Relaxed crystal structures

SrCaCu2O4 (P4/mmm), relaxed in r2SCAN:
{"group": "P4/mmm", "cell": {"a": 3.867, "c": 6.618}, "sites": [["Sr", "1c", 0.5, 0.5, 0], ["Ca", "1d", 0.5, 0.5, 0.5], ["Cu", "2g", 0, 0, 0.2683], ["O", "4i", 0, 0.5, 0.264]]}

Sr2CuNiO4 (P4/mmm), relaxed in r2SCAN:
{"group": "P4/mmm", "cell": {"a": 5.449, "c": 3.486}, "sites": [["Sr", "2e", 0, 0.5, 0.5], ["Ni", "1a", 0, 0, 0], ["Cu", "1c", 0.5, 0.5, 0], ["O", "4j", 0.2474, 0.2474, 0]]}

SrMn3CuAs3 (Pmm2), relaxed in r2SCAN:
{"group": "Pmm2", "cell": {"a": 4.085, "b": 4.091, "c": 9.612}, "sites": [["Sr", "1a", 0, 0, 0], ["As", "1d", 0.5, 0.5, 0.1995], ["Mn", "1b", 0, 0.5, 0.3553], ["Mn", "1c", 0.5, 0, 0.3525], ["As", "1a", 0, 0, 0.5129], ["Mn", "1b", 0, 0.5, 0.6746], ["Cu", "1c", 0.5, 0, 0.688], ["As", "1d", 0.5, 0.5, 0.8304]]}

SrMnCu2As2 (P4/nmm), relaxed in r2SCAN:
{"group": "P4/nmm", "origin": 2, "cell": {"a": 4.237, "c": 12.81}, "sites": [["Mn", "2a", 0.75, 0.25, 0], ["As", "2c", 0.25, 0.25, 0.1136], ["Cu", "4f", 0.75, 0.25, 0.2192], ["As", "2c", 0.25, 0.25, 0.6649], ["Sr", "2c", 0.25, 0.25, 0.3978]]}

Sr3Mn2Cu2As4 (Immm), relaxed in r2SCAN:
{"group": "Immm", "cell": {"a": 4.173, "b": 4.25, "c": 27.794}, "sites": [["Sr", "2a", 0, 0, 0], ["Sr", "4j", 0.5, 0, 0.1448], ["Mn", "4i", 0, 0, 0.2499], ["Cu", "4j", 0.5, 0, 0.3995], ["As", "4i", 0, 0, 0.4368], ["As", "4j", 0.5, 0, 0.3034]]}

Sr2CuCoO4 (Pmmm), relaxed in r2SCAN:
{"group": "Pmmm", "cell": {"a": 7.688, "b": 3.996, "c": 3.462}, "sites": [["Sr", "2l", 0.2486, 0.5, 0.5], ["Co", "1a", 0, 0, 0], ["Cu", "1b", 0.5, 0, 0], ["O", "2i", 0.2443, 0, 0], ["O", "1e", 0, 0.5, 0], ["O", "1f", 0.5, 0.5, 0]]}
